Relaxed structures from a DFT study of Cl on As's site in GaAs (F-43m)

They can include metastable forms and reference structures, such as a clean host or a free molecule. Learned potentials proposed many of the starting structures, and made any amorphous part.

A periodic cell (As127ClGa128, charge +2), relaxed in HSE06:
256
Lattice="-11.3671 11.3671 11.3671 11.3671 -11.3671 11.3671 11.3671 11.3671 -11.3671" pbc="T T T"
Ga 11.359 11.36 -11.349
Ga 11.365 8.524 -8.521
Ga 8.523 11.366 -8.521
As 7.109 7.109 -7.107
As 12.788 7.105 -7.104
As 9.946 9.946 -7.104
As 7.104 12.788 -7.104
Ga 5.704 5.704 -5.668
Ga 11.371 5.686 -5.682
Ga 8.529 8.529 -5.679
Ga 5.685 11.371 -5.682
As 7.111 4.265 -4.26
As 12.788 4.263 -4.262
As 18.466 4.266 -4.259
As 4.265 7.111 -4.26
As 9.947 7.105 -4.263
As 7.105 9.948 -4.263
As 4.263 12.788 -4.262
As 9.944 12.788 -4.268
As 4.265 18.466 -4.26
Ga 11.371 2.843 -2.84
Ga 5.704 2.857 -2.821
Ga 2.857 5.704 -2.821
Ga 8.533 5.69 -2.835
Ga 14.213 5.68 -2.845
Ga 5.69 8.533 -2.835
Ga 11.371 8.525 -2.848
Ga 2.843 11.371 -2.84
Ga 8.525 11.371 -2.848
Ga 5.68 14.213 -2.845
As 1.421 1.421 -1.395
As 7.109 1.418 -1.416
As 12.788 1.421 -1.421
As 18.467 1.424 -1.416
As 4.265 4.265 -1.414
As 9.947 4.262 -1.42
As 15.629 4.261 -1.421
As 1.418 7.109 -1.416
As 7.106 7.107 -1.418
As 12.785 7.1 -1.425
As 4.262 9.948 -1.42
As 9.943 9.943 -1.426
As 1.421 12.788 -1.421
As 7.1 12.785 -1.425
As 4.261 15.629 -1.421
As 1.424 18.467 -1.416
Ga 5.684 0.004 0.006
Ga 11.365 0.004 -0.002
Ga 17.047 -0.004 0.004
Ga 2.849 2.85 0.018
Ga 8.529 2.846 0.004
Ga 14.21 2.838 -0.002
Ga 19.892 2.838 0.006
Ga 0.003 5.684 0.006
Ga 5.69 5.69 0.008
Ga 11.371 5.678 0
Ga 2.846 8.529 0.004
Ga 8.526 8.527 0.001
Ga 14.225 8.505 -0.02
Ga 0.004 11.366 -0.002
Ga 5.677 11.371 0
Ga 2.837 14.211 -0.002
Ga 8.505 14.225 -0.02
Ga -0.004 17.047 0.004
Ga 2.838 19.892 0.006
As 1.421 -1.423 1.427
As 7.104 -1.419 1.422
As 12.788 -1.415 1.419
As 18.471 -1.42 1.422
As -1.423 1.421 1.427
As 4.265 1.421 1.427
As 9.946 1.421 1.421
As 15.63 1.421 1.421
As 1.421 4.265 1.427
As 7.105 4.262 1.422
As 12.788 4.257 1.419
As -1.42 7.104 1.422
As 4.262 7.105 1.422
As 9.943 7.099 1.418
As 15.632 7.097 1.419
As 1.421 9.946 1.421
As 7.098 9.943 1.418
As 12.757 9.927 1.402
As -1.415 12.788 1.419
As 4.257 12.788 1.419
As 9.926 12.757 1.402
As 1.42 15.63 1.421
As 7.097 15.632 1.419
As -1.421 18.471 1.422
Ga 5.68 -2.838 2.838
Ga 11.359 -2.824 2.835
Ga 17.051 -2.836 2.846
Ga 2.841 0 2.845
Ga 8.523 0.004 2.841
Ga 14.209 0.003 2.842
Ga 0 2.842 2.845
Ga 5.685 2.843 2.846
Ga 11.367 2.839 2.842
Ga 17.052 2.838 2.84
Ga -2.838 5.68 2.838
Ga 2.843 5.686 2.846
Ga 8.525 5.678 2.846
Ga 14.216 5.666 2.834
Ga 0.004 8.524 2.841
Ga 5.677 8.525 2.846
Ga 11.373 8.486 2.848
Ga -2.824 11.36 2.834
Ga 2.838 11.367 2.842
Ga 8.485 11.373 2.848
Ga 0.003 14.209 2.842
Ga 5.665 14.216 2.835
Ga -2.836 17.051 2.846
Ga 2.837 17.053 2.841
As 9.927 9.927 4.232
As 7.1 -4.258 4.266
As 12.788 -4.237 4.263
As 4.263 -1.421 4.263
As 9.944 -1.415 4.263
As 15.632 -1.415 4.263
As 1.421 1.421 4.263
As 7.104 1.421 4.263
As 12.788 1.421 4.263
As -1.422 4.263 4.263
As 4.263 4.263 4.263
As 9.944 4.257 4.263
As 15.632 4.257 4.263
As -4.259 7.1 4.266
As 1.421 7.105 4.263
As 7.1 7.1 4.26
As 12.788 7.08 4.263
As -1.415 9.944 4.263
As 4.257 9.944 4.263
As -4.237 12.788 4.263
As 1.421 12.788 4.263
As 7.079 12.788 4.263
As -1.415 15.632 4.263
As 4.257 15.632 4.263
Ga 11.373 -5.644 5.678
Ga 2.843 -2.843 5.679
Ga 8.525 -2.836 5.68
Ga 14.216 -2.824 5.691
Ga 0 0 5.68
Ga 5.685 -0.001 5.679
Ga 11.367 0.003 5.684
Ga -2.844 2.843 5.679
Ga 2.841 2.842 5.68
Ga 8.523 2.838 5.685
Ga 14.209 2.839 5.684
Ga -0.002 5.686 5.68
Ga 5.68 5.68 5.688
Ga 11.359 5.666 5.691
Ga 17.051 5.678 5.68
Ga -2.836 8.525 5.68
Ga 2.837 8.524 5.685
Ga 8.505 8.505 5.7
Ga 14.203 8.486 5.678
Ga -5.644 11.373 5.678
Ga 0.003 11.367 5.684
Ga 5.666 11.36 5.691
Ga -2.824 14.217 5.691
Ga 2.838 14.209 5.684
Ga 8.485 14.203 5.678
Ga 5.677 17.051 5.68
Ga 11.197 11.197 5.853
As 12.757 -7.085 7.124
As 4.262 -4.263 7.103
As 9.943 -4.257 7.108
As 1.421 -1.423 7.099
As 7.105 -1.42 7.103
As 12.788 -1.415 7.107
As 4.265 1.421 7.099
As 9.946 1.421 7.105
As -4.263 4.262 7.103
As 1.421 4.265 7.099
As 7.104 4.261 7.104
As 12.788 4.257 7.107
As -1.421 7.105 7.103
As 4.261 7.104 7.104
As 9.944 7.097 7.107
As -4.257 9.944 7.108
As 1.42 9.946 7.105
As 7.097 9.944 7.107
As -7.085 12.757 7.124
As -1.415 12.788 7.107
As 4.257 12.788 7.107
Ga 8.526 -5.685 8.524
Ga 5.69 -2.848 8.518
Ga 11.371 -2.836 8.526
Ga 2.849 -0.007 8.508
Ga 8.529 -0.004 8.522
Ga -0.008 2.849 8.508
Ga 5.684 2.838 8.519
Ga 11.365 2.838 8.527
Ga -2.848 5.69 8.518
Ga 2.838 5.684 8.519
Ga 8.519 5.676 8.532
Ga 14.205 5.678 8.526
Ga -5.685 8.527 8.524
Ga -0.004 8.529 8.522
Ga 5.676 8.519 8.532
Ga 11.351 8.505 8.546
Ga -2.836 11.371 8.526
Ga 2.837 11.366 8.527
Ga 8.505 11.352 8.546
Ga 5.677 14.205 8.526
Ga 11.373 -8.531 8.565
Ga -8.532 11.373 8.565
As 7.107 -4.265 9.944
As 4.265 -1.423 9.939
As 9.947 -1.42 9.946
As 1.421 1.421 9.921
As 7.109 1.424 9.942
As -1.423 4.265 9.939
As 4.265 4.266 9.941
As 9.947 4.261 9.947
As -4.265 7.107 9.944
As 1.424 7.109 9.942
As 7.102 7.102 9.949
As -1.421 9.948 9.946
As 4.261 9.947 9.947
As 9.943 -7.101 9.952
As -7.102 9.944 9.952
As 9.944 9.944 9.953
Ga 0.006 0.006 11.328
Ga 5.704 -0.015 11.347
Ga 2.836 2.836 11.328
Ga -0.016 5.704 11.347
Ga 5.69 -5.691 11.361
Ga 8.533 -2.848 11.361
Ga 8.531 2.838 11.367
Ga -5.691 5.69 11.361
Ga 5.682 5.682 11.368
Ga -2.848 8.533 11.361
Ga 2.838 8.531 11.367
Ga 8.519 8.519 11.375
As 7.105 -7.106 12.789
As 7.111 -1.423 12.786
As 4.282 1.452 12.769
As 1.451 4.282 12.769
As 7.11 4.266 12.785
As -7.106 7.105 12.789
As -1.423 7.112 12.786
As 4.265 7.11 12.785
Ga 3.011 -0.17 14.039
Ga -0.17 3.011 14.039
Ga 5.703 -2.862 14.193
Ga 5.723 2.836 14.215
Ga -2.862 5.704 14.193
Ga 2.835 5.723 14.215
Cl 1.418 1.42 15.628
As 4.282 4.282 15.599
As 4.282 -1.44 15.661
As -1.44 4.282 15.661
Ga 3.012 3.013 17.221
As 1.452 -1.44 18.491
As -1.44 1.452 18.491

A periodic cell (As127ClGa128), relaxed in r2SCAN:
256
Lattice="-11.3357 11.3357 11.3357 11.3357 -11.3357 11.3357 11.3357 11.3357 -11.3357" pbc="T T T"
Ga 11.347 8.521 -8.504
As 7.106 7.088 -7.084
As 12.751 7.097 -7.08
As 9.922 9.926 -7.084
As 7.084 12.753 -7.084
Ga 5.693 5.669 -5.666
Ga 11.341 5.679 -5.655
Ga 16.973 5.68 -5.656
Ga 8.512 8.507 -5.662
Ga 5.674 11.331 -5.664
Ga 8.5 14.169 -5.666
As 7.106 4.25 -4.251
As 7.078 15.59 -4.254
As 12.758 4.28 -4.221
As 18.389 4.262 -4.239
As 9.929 7.098 -4.235
As 7.089 9.912 -4.241
As 9.913 12.751 -4.243
Ga 5.637 14.175 -2.861
Ga 5.693 2.835 -2.833
Ga 11.341 2.846 -2.822
Ga 16.973 2.845 -2.822
Ga 8.512 5.671 -2.83
Ga 14.156 5.718 -2.783
Ga 5.66 8.483 -2.841
Ga 11.338 8.516 -2.804
Ga 8.508 11.331 -2.816
As 7.031 12.742 -1.453
As 7.106 1.417 -1.413
As 12.751 1.421 -1.404
As 18.367 1.427 -1.381
As 4.247 4.239 -1.445
As 9.929 4.266 -1.403
As 15.571 4.268 -1.399
As 7.088 7.084 -1.417
As 4.235 9.901 -1.435
As 9.939 9.938 -1.375
As 4.235 15.593 -1.43
As 12.766 7.162 -1.339
Ga 2.82 8.451 -0.05
Ga 8.417 14.179 -0.06
Ga 11.347 -0.002 0.02
Ga 16.972 -0.006 0.028
Ga 2.839 2.83 -0.015
Ga 8.512 2.839 0.006
Ga 14.161 2.843 0.015
Ga 5.66 5.66 -0.018
Ga 11.338 5.698 0.014
Ga 8.504 8.505 0.003
Ga 5.637 11.325 -0.011
Ga 2.823 14.172 -0.012
Ga 5.643 17.013 -0.009
As 9.8 12.729 1.331
As 1.42 -1.399 1.407
As 7.079 -1.413 1.414
As 12.756 -1.427 1.435
As 18.414 -1.421 1.421
As 4.256 1.423 1.41
As 9.922 1.417 1.425
As 15.57 1.421 1.436
As 21.248 1.418 1.41
As 1.413 4.241 1.402
As 7.089 4.26 1.411
As 12.748 4.266 1.427
As 4.235 7.067 1.4
As 9.939 7.126 1.437
As 1.422 9.889 1.388
As 7.053 9.907 1.406
As -1.4 12.746 1.412
As 4.231 12.75 1.408
As 1.415 15.596 1.408
As 7.048 15.596 1.408
As -1.395 18.44 1.412
As 4.235 18.433 1.411
Ga 5.637 -2.806 2.829
Ga 11.332 -2.845 2.845
Ga 2.832 0.017 2.83
Ga 8.5 -0.002 2.835
Ga 19.835 0 2.833
Ga -0.002 2.831 2.828
Ga 5.674 2.837 2.829
Ga 11.334 2.84 2.837
Ga 17.01 2.839 2.831
Ga -2.823 5.662 2.829
Ga 2.825 5.653 2.825
Ga 8.508 5.685 2.83
Ga 14.174 5.683 2.838
Ga 0.005 8.491 2.822
Ga 5.637 8.49 2.823
Ga 11.394 8.576 2.82
Ga -2.821 11.341 2.84
Ga 2.82 11.323 2.822
Ga 8.437 11.336 2.835
Ga 0.005 14.173 2.83
Ga 5.634 14.177 2.826
Ga -2.793 17.026 2.837
Ga 2.823 17.016 2.832
Ga 14.167 -0.005 2.851
As 4.235 4.232 4.247
As 9.913 4.258 4.25
As 15.592 4.258 4.246
As 7.031 7.049 4.241
As 1.415 7.072 4.247
As 12.75 7.102 4.247
As 9.8 9.832 4.228
As -1.4 9.913 4.245
As 4.231 9.909 4.249
As 7.031 -4.215 4.261
As 4.235 -1.398 4.256
As 9.913 -1.424 4.253
As 15.592 -1.425 4.257
As 1.409 1.417 4.251
As 7.085 1.417 4.251
As 12.745 1.417 4.251
As -1.414 4.243 4.251
As -4.229 7.081 4.251
As -4.242 12.753 4.251
As 1.418 12.753 4.251
As 7.036 12.753 4.251
As -1.4 15.592 4.258
As 4.231 15.596 4.254
Ga 8.508 -2.851 5.673
Ga 2.825 -2.819 5.677
Ga 14.174 -2.849 5.664
Ga -0.002 0.003 5.675
Ga 5.674 -0.003 5.673
Ga 11.334 -0.006 5.665
Ga 2.832 2.817 5.673
Ga 8.5 2.835 5.668
Ga 14.167 2.839 5.652
Ga 0.012 5.648 5.671
Ga 5.637 5.64 5.674
Ga 11.332 5.679 5.658
Ga 8.417 8.442 5.678
Ga -2.793 8.479 5.666
Ga 2.823 8.489 5.671
Ga -5.573 11.275 5.728
Ga 0.005 11.332 5.672
Ga 5.634 11.328 5.676
Ga -2.821 14.164 5.663
Ga 2.82 14.182 5.681
Ga 8.437 14.169 5.667
Ga 10.982 11.147 5.856
As 9.939 -4.292 7.066
As 15.583 -4.279 7.074
As 4.235 -4.233 7.103
As 1.413 -1.407 7.1
As 7.089 -1.426 7.092
As 12.748 -1.432 7.075
As 4.256 1.411 7.093
As 9.922 1.417 7.078
As 15.57 1.412 7.066
As 1.42 4.233 7.095
As 7.078 4.247 7.089
As 12.756 4.261 7.067
As -1.395 7.065 7.09
As 4.235 7.072 7.092
As 9.905 7.085 7.079
As -4.166 9.881 7.123
As 1.415 9.91 7.094
As 7.048 9.909 7.095
As -7.008 12.71 7.093
As -1.4 12.759 7.09
As 4.231 12.755 7.095
As 9.8 12.776 7.172
Ga 14.14 -5.803 8.367
Ga 8.504 -5.671 8.499
Ga 11.338 -2.864 8.488
Ga 5.66 -2.827 8.521
Ga 2.839 0.004 8.518
Ga 8.513 -0.005 8.496
Ga 14.161 -0.009 8.488
Ga -0.004 2.823 8.513
Ga 5.67 2.828 8.513
Ga 11.348 2.836 8.482
Ga -2.837 5.669 8.499
Ga 2.829 5.653 8.515
Ga 8.499 5.665 8.503
Ga 14.165 5.68 8.487
Ga -5.655 8.503 8.501
Ga 0.005 8.488 8.516
Ga 5.643 8.492 8.512
Ga 11.322 8.518 8.486
Ga -2.793 11.338 8.524
Ga 2.823 11.333 8.515
Ga -8.491 11.358 8.491
Ga 8.418 11.326 8.562
As 12.766 -4.328 9.842
As 9.939 -7.104 9.878
As 7.088 -4.251 9.919
As 4.247 -1.406 9.947
As 9.929 -1.432 9.906
As 1.414 1.413 9.937
As 7.106 1.417 9.916
As 12.751 1.413 9.906
As -1.431 4.245 9.92
As 4.252 4.246 9.935
As 9.94 4.256 9.899
As -4.253 7.081 9.922
As 1.413 7.065 9.939
As 7.083 7.088 9.916
As 12.749 7.105 9.899
As -7.084 9.923 9.904
As -1.395 9.914 9.939
As 4.235 9.912 9.932
As 9.905 9.925 9.919
Ga 11.332 -11.325 11.325
Ga 8.508 -8.497 11.319
Ga 11.338 -5.682 11.306
Ga 5.66 -5.649 11.343
Ga 8.512 -2.837 11.333
Ga 5.693 -0.001 11.335
Ga 11.341 -0.013 11.325
Ga 2.845 2.812 11.347
Ga 8.542 2.831 11.314
Ga 5.681 5.667 11.337
Ga 11.341 5.681 11.323
Ga -8.506 8.517 11.323
Ga -2.837 8.504 11.335
Ga 8.499 8.501 11.339
Ga -5.665 11.342 11.325
Ga 0.058 -0.015 11.411
Ga -0.014 5.652 11.352
Ga 2.83 8.489 11.351
Ga 2.805 -2.698 11.472
As 7.089 -7.078 12.744
As 9.929 -4.264 12.738
As 4.327 1.46 12.745
As 7.169 4.288 12.716
As 4.247 -4.223 12.764
As 7.106 -1.416 12.754
As 1.413 4.218 12.786
As -1.431 7.084 12.759
As 4.252 7.069 12.757
As 1.539 -1.173 12.997
Ga -0.354 3.022 13.982
Ga 5.762 2.894 14.11
Ga 5.693 -2.835 14.169
Ga -2.918 5.728 14.16
Ga 2.845 5.657 14.192
Ga 5.67 8.491 14.176
Ga 3.102 0.464 14.634
As 4.327 4.259 15.544
As 4.328 -1.425 15.63
Cl 0.438 1.417 15.587
As -1.536 4.338 15.611
As 1.414 7.067 15.591
Ga 3.1 2.372 16.542
Ga 5.67 -5.657 16.998
Ga 2.845 -2.823 16.982
Ga 0.058 5.594 17.019
As 1.539 4.007 18.177
As 4.252 -4.235 18.417
As 1.413 -1.384 18.388
Ga 0.058 2.849 19.764
As 1.414 1.421 21.237

A periodic cell (As127ClGa128), relaxed in HSE06:
256
Lattice="-11.3671 11.3671 11.3671 11.3671 -11.3671 11.3671 11.3671 11.3671 -11.3671" pbc="T T T"
Ga 11.373 8.54 -8.534
As 7.153 7.14 -7.115
As 12.787 7.117 -7.108
As 9.959 9.965 -7.109
Ga 5.763 5.742 -5.674
Ga 11.375 5.696 -5.681
Ga 17.008 5.706 -5.686
Ga 8.552 8.553 -5.678
Ga 5.683 11.366 -5.684
Ga 8.516 14.213 -5.679
As 7.137 4.272 -4.254
As 12.787 4.271 -4.254
As 4.273 7.104 -4.268
As 9.959 7.117 -4.256
As 15.606 7.124 -4.258
As 7.108 9.95 -4.259
As 9.938 12.794 -4.255
As 18.385 4.3 -4.225
Ga 11.375 2.844 -2.83
Ga 17.007 2.839 -2.819
Ga 5.763 2.852 -2.783
Ga 8.546 5.693 -2.833
Ga 14.201 5.696 -2.829
Ga 5.684 8.528 -2.841
Ga 11.368 8.54 -2.83
Ga 8.52 11.374 -2.831
Ga 5.67 14.214 -2.848
As 7.153 1.411 -1.386
As 12.787 1.417 -1.408
As 18.446 1.421 -1.417
As 4.274 4.257 -1.421
As 9.959 4.269 -1.408
As 15.605 4.268 -1.401
As 7.104 7.102 -1.424
As 12.788 7.123 -1.402
As 4.239 9.942 -1.44
As 9.943 9.951 -1.406
As 7.08 12.789 -1.424
As 4.249 15.645 -1.434
Ga 11.373 -0.009 0.014
Ga 17.036 -0.005 0.006
Ga 2.843 2.832 -0.011
Ga 8.552 2.847 0.027
Ga 14.194 2.844 0.02
Ga 19.887 2.836 -0.011
Ga 5.684 5.685 0.003
Ga 11.368 5.696 0.014
Ga 17.051 5.681 -0.001
Ga 2.834 8.513 -0.013
Ga 8.51 8.527 0.001
Ga 5.641 11.37 -0.022
Ga 2.834 14.222 -0.011
Ga 8.497 14.211 -0.002
Ga 5.671 17.054 -0.003
As 4.265 1.42 1.414
As 9.959 1.417 1.439
As 15.623 1.421 1.429
As 21.305 1.416 1.414
As 1.415 4.246 1.411
As 7.108 4.266 1.425
As 12.782 4.273 1.438
As -1.408 7.092 1.415
As 4.238 7.085 1.416
As 9.943 7.12 1.425
As 1.419 9.938 1.413
As 7.018 9.909 1.384
As 9.866 12.743 1.41
As -1.405 12.791 1.412
As 4.243 12.795 1.416
As 7.081 15.629 1.422
As 1.412 15.659 1.392
Ga 5.67 -2.836 2.837
Ga 2.84 0.003 2.835
Ga 8.516 -0.005 2.838
Ga 14.207 -0.006 2.845
Ga 19.883 -0.003 2.837
Ga -0.001 2.826 2.837
Ga 5.683 2.841 2.841
Ga 17.05 2.843 2.842
Ga -2.815 5.657 2.837
Ga 2.827 5.664 2.84
Ga 8.52 5.694 2.848
Ga 0.008 8.514 2.84
Ga 5.64 8.503 2.844
Ga 8.429 11.307 2.782
Ga -2.811 11.359 2.834
Ga 2.833 11.364 2.838
Ga 0.011 14.222 2.829
Ga 5.669 14.204 2.847
Ga -2.815 17.062 2.831
Ga 2.834 17.062 2.829
Ga 11.366 2.847 2.858
Ga 14.21 5.695 2.852
Ga 11.355 8.536 2.863
As 9.865 9.934 4.219
As 7.08 -4.259 4.262
As 4.256 -1.413 4.262
As 9.938 -1.428 4.257
As 15.632 -1.428 4.261
As 1.425 1.421 4.263
As 7.102 1.421 4.263
As 12.792 1.421 4.263
As 18.469 1.421 4.263
As -1.408 4.245 4.267
As 4.256 4.255 4.263
As 9.938 4.27 4.268
As 15.633 4.27 4.264
As -4.214 7.07 4.273
As 1.42 7.092 4.267
As 7.079 7.1 4.263
As 12.788 7.122 4.267
As -1.405 9.937 4.266
As 4.243 9.942 4.269
As -4.217 12.788 4.263
As 1.417 12.788 4.263
As 7.094 12.788 4.263
As -1.405 15.639 4.26
As 4.243 15.635 4.256
Ga 8.52 -2.852 5.677
Ga 14.209 -2.853 5.673
Ga 2.827 -2.822 5.686
Ga -0.001 0.016 5.688
Ga 5.683 0.001 5.685
Ga 11.366 -0.004 5.668
Ga 2.84 2.839 5.69
Ga 8.516 2.847 5.687
Ga 14.207 2.848 5.681
Ga 0.006 5.67 5.693
Ga 5.669 5.677 5.689
Ga 11.359 5.699 5.68
Ga -2.815 8.514 5.694
Ga 2.834 8.515 5.696
Ga 8.496 8.522 5.685
Ga -5.621 11.369 5.682
Ga 0.011 11.355 5.696
Ga 5.669 11.373 5.678
Ga -2.811 14.217 5.692
Ga 2.833 14.213 5.687
Ga 8.429 14.269 5.744
As 9.943 -4.277 7.1
As 1.415 -1.403 7.114
As 7.108 -1.424 7.101
As 12.782 -1.43 7.087
As 4.265 1.422 7.111
As 9.959 1.426 7.086
As 15.623 1.422 7.097
As -4.271 4.273 7.111
As 1.422 4.253 7.12
As 7.097 4.269 7.114
As 12.789 4.278 7.095
As -1.409 7.087 7.122
As 4.249 7.091 7.12
As 9.947 7.132 7.094
As -4.234 9.935 7.116
As 1.412 9.918 7.133
As 7.08 9.947 7.104
As -1.405 12.785 7.114
As 4.243 12.782 7.109
As 9.865 12.832 7.117
As -6.991 12.764 7.189
Ga 11.393 8.66 8.391
Ga 8.51 -5.684 8.524
Ga 14.22 -5.698 8.511
Ga 11.368 -2.853 8.511
Ga 5.684 -2.842 8.523
Ga 2.842 0.011 8.537
Ga 8.552 -0.005 8.498
Ga 14.194 -0.002 8.506
Ga -0.008 2.838 8.541
Ga 5.674 2.846 8.542
Ga 11.373 2.851 8.511
Ga -2.838 5.676 8.544
Ga 8.529 5.702 8.518
Ga 14.203 5.714 8.512
Ga -5.689 8.529 8.522
Ga 5.67 8.522 8.529
Ga -2.815 11.357 8.537
Ga 2.834 11.355 8.536
Ga 8.496 11.366 8.529
Ga 2.836 5.67 8.555
Ga 0.01 8.476 8.575
As 9.943 -7.108 9.931
As 7.104 -4.259 9.949
As 12.788 -4.281 9.928
As 4.273 -1.415 9.947
As 9.959 -1.427 9.934
As 7.153 1.431 9.911
As 12.787 1.425 9.934
As 9.958 4.28 9.929
As -4.269 7.105 9.946
As 7.098 7.105 9.946
As 12.771 7.181 9.87
As -7.128 9.966 9.905
As 9.947 9.957 9.919
As 1.422 1.426 9.964
As 4.239 4.243 9.987
As -1.42 4.252 9.974
As 1.404 7.029 10.022
As -1.409 9.929 9.964
As 4.249 9.931 9.96
Ga 5.763 -0.009 11.309
Ga 11.377 5.734 11.317
Ga -8.531 8.539 11.337
Ga 8.529 8.533 11.349
Ga -5.694 11.363 11.35
Ga 11.368 -5.698 11.355
Ga 8.546 -2.85 11.358
Ga 2.853 -2.827 11.382
Ga -0.012 0.021 11.377
Ga 11.375 -0.002 11.355
Ga 2.779 2.86 11.441
Ga 8.552 2.853 11.356
Ga 5.677 5.681 11.37
Ga -2.837 8.507 11.375
Ga 2.836 8.496 11.381
Ga 11.359 11.371 11.352
Ga 0.028 5.55 11.501
As 4.376 1.447 12.702
As 7.108 -7.108 12.785
As 4.274 -4.262 12.794
As 1.424 -1.39 12.819
As 7.137 -1.429 12.779
As 7.133 4.274 12.777
As -7.118 7.118 12.773
As -1.42 7.077 12.799
As 4.239 7.064 12.808
As 9.958 7.122 12.771
As -4.271 9.94 12.778
As 1.422 9.931 12.798
As 7.097 9.937 12.782
As -9.945 9.956 12.773
As 1.293 4.021 13.03
Ga 3.191 -0.185 14.022
Ga 5.762 -2.9 14.199
Ga 5.745 2.841 14.21
Ga 2.78 5.61 14.191
Ga -2.87 5.686 14.207
Ga -0.008 8.51 14.213
Ga 5.674 8.509 14.205
Ga -0.283 2.376 14.675
Cl 2.392 1.424 15.627
As 4.376 4.349 15.604
As 1.422 7.087 15.625
As 4.376 -1.505 15.654
As -1.501 4.274 15.675
Ga -0.282 0.46 16.591
Ga -0.012 5.674 17.03
Ga 5.673 -5.666 17.055
Ga 2.78 -2.767 17.067
Ga 3.191 3.029 17.236
As 1.294 -1.179 18.23
As 1.424 4.232 18.441
As 4.239 -4.221 18.452
Ga 2.78 -0.016 19.818
Ga -0.012 2.821 19.882
As 1.421 1.417 21.296
